Relaxed structures: Fm-3m NaBr(100) on Pm-3m CsCl(110)

4 cells of NaBr(100) on 3 of CsCl(110), with [001] along [1-10]; the film is strained by +4.2% and −1.7% in the plane and −0.2% along its normal. The learned potential PET-MAD placed the film on the substrate, for up to three pairs of terminations. DFT then relaxed up to 6 Å on each side of the interface, with the rest of the substrate held and the rest of the film rigid, and the same atoms of each slab alone.

The interface (28 Br, 21 Cl, 21 Cs and 28 Na atoms), relaxed in r2SCAN+rVV10:
98
Lattice="0 5.7877 0 -12.2774 0 0 0 0 51.84" pbc="T T F"
Cs -12.274 -0.001 6.686
Cs -8.181 -0.001 6.686
Cs -4.089 -0.001 6.686
Cl -10.231 2.89 6.707
Cl -6.138 2.89 6.707
Cl -2.046 2.89 6.707
Cl -10.234 0.001 9.553
Cl -6.141 0.001 9.553
Cl -2.049 0.001 9.553
Cs -12.27 2.9 9.574
Cs -8.177 2.9 9.574
Cs -4.085 2.9 9.574
Cs -8.185 0 12.485
Cs -4.093 0 12.485
Cs 0 0 12.485
Cl -10.231 2.894 12.485
Cl -6.139 2.894 12.485
Cl -2.046 2.894 12.485
Cl -10.231 0 15.379
Cl -6.139 0 15.379
Cl -2.046 0 15.379
Cs -8.185 2.894 15.379
Cs -4.093 2.894 15.379
Cs 0 2.894 15.379
Cs -8.185 0 18.273
Cs -4.093 0 18.273
Cs 0 0 18.273
Cl -10.231 2.894 18.273
Cl -6.139 2.894 18.273
Cl -2.046 2.894 18.273
Cl -6.164 0.016 21.136
Cs -4.088 2.909 21.122
Cl -2.009 0.007 21.16
Cs -12.27 2.888 21.213
Cs -8.195 2.894 21.196
Cl -10.236 5.771 21.269
Cs -4.094 0.02 23.896
Cl -6.097 2.969 23.948
Cl -2.089 2.926 24.01
Cs -8.138 0.003 24.077
Cs -0.018 0.006 24.123
Cl -10.203 2.757 24.288
Na -10.027 2.227 27.071
Br -6.925 1.895 27.433
Na -3.822 2.12 27.393
Br -3.838 4.984 27.431
Br -10.014 5.087 27.351
Br -0.786 1.935 27.453
Na -6.885 4.774 27.624
Na -0.81 4.81 27.666
Br -9.995 2.087 30.339
Na -9.986 4.982 30.342
Na -6.961 1.995 30.366
Na -0.752 2.01 30.381
Br -3.853 2.056 30.375
Br -6.918 4.893 30.45
Na -3.855 4.951 30.4
Br -0.789 4.907 30.469
Na -9.993 2.039 33.339
Br -6.923 2.039 33.339
Na -3.854 2.039 33.339
Br -0.785 2.039 33.339
Br -9.993 4.933 33.339
Na -6.923 4.933 33.339
Br -3.854 4.933 33.339
Na -0.785 4.933 33.339
Br -9.993 2.039 36.278
Na -6.923 2.039 36.278
Br -3.854 2.039 36.278
Na -0.785 2.039 36.278
Na -9.993 4.933 36.278
Br -6.923 4.933 36.278
Na -3.854 4.933 36.278
Br -0.785 4.933 36.278
Na -9.993 2.039 39.217
Br -6.923 2.039 39.217
Na -3.854 2.039 39.217
Br -0.785 2.039 39.217
Br -9.993 4.933 39.217
Na -6.923 4.933 39.217
Br -3.854 4.933 39.217
Na -0.785 4.933 39.217
Br -9.992 2.04 42.141
Br -3.854 2.04 42.141
Br -6.923 4.934 42.141
Br -0.784 4.934 42.141
Na -6.908 2.045 42.177
Na -0.77 2.045 42.177
Na -9.978 4.939 42.177
Na -3.839 4.939 42.177
Na -9.986 2.041 45.03
Na -3.847 2.041 45.03
Na -6.917 4.934 45.03
Na -0.778 4.934 45.03
Br -6.918 2.039 45.157
Br -0.779 2.039 45.157
Br -9.987 4.933 45.157
Br -3.849 4.933 45.157

The strained slab of Fm-3m NaBr(100) alone (28 Br and 28 Na atoms), relaxed in r2SCAN+rVV10:
56
Lattice="0 5.7877 0 -12.2774 0 0 0 0 32" pbc="T T F"
Br -6.913 2.037 7.123
Br -0.774 2.039 7.122
Br -9.982 4.936 7.131
Br -3.842 4.936 7.13
Na -9.981 2.04 7.256
Na -3.834 2.042 7.253
Na -6.901 4.93 7.255
Na -0.778 4.932 7.255
Br -9.988 2.042 10.137
Na -6.926 2.045 10.087
Br -3.85 2.042 10.136
Na -0.775 2.045 10.091
Na -9.987 4.938 10.096
Br -6.921 4.936 10.135
Na -3.848 4.937 10.1
Br -0.779 4.937 10.134
Na -9.993 2.043 13.059
Br -6.923 2.043 13.059
Na -3.854 2.043 13.059
Br -0.785 2.043 13.059
Br -9.993 4.937 13.059
Na -6.923 4.937 13.059
Br -3.854 4.937 13.059
Na -0.785 4.937 13.059
Br -9.993 2.043 15.999
Na -6.923 2.043 15.999
Br -3.854 2.043 15.999
Na -0.785 2.043 15.999
Na -9.993 4.937 15.999
Br -6.923 4.937 15.999
Na -3.854 4.937 15.999
Br -0.785 4.937 15.999
Na -9.993 2.043 18.938
Br -6.923 2.043 18.938
Na -3.854 2.043 18.938
Br -0.785 2.043 18.938
Br -9.993 4.937 18.938
Na -6.923 4.937 18.938
Br -3.854 4.937 18.938
Na -0.785 4.937 18.938
Br -9.992 2.045 21.862
Na -6.908 2.049 21.898
Br -3.854 2.045 21.862
Na -0.769 2.049 21.898
Na -9.978 4.943 21.898
Br -6.923 4.938 21.862
Na -3.839 4.943 21.898
Br -0.784 4.938 21.862
Na -9.986 2.045 24.751
Na -3.847 2.045 24.751
Na -6.917 4.939 24.751
Na -0.778 4.939 24.751
Br -6.918 2.043 24.878
Br -0.779 2.043 24.878
Br -9.987 4.937 24.878
Br -3.849 4.937 24.878
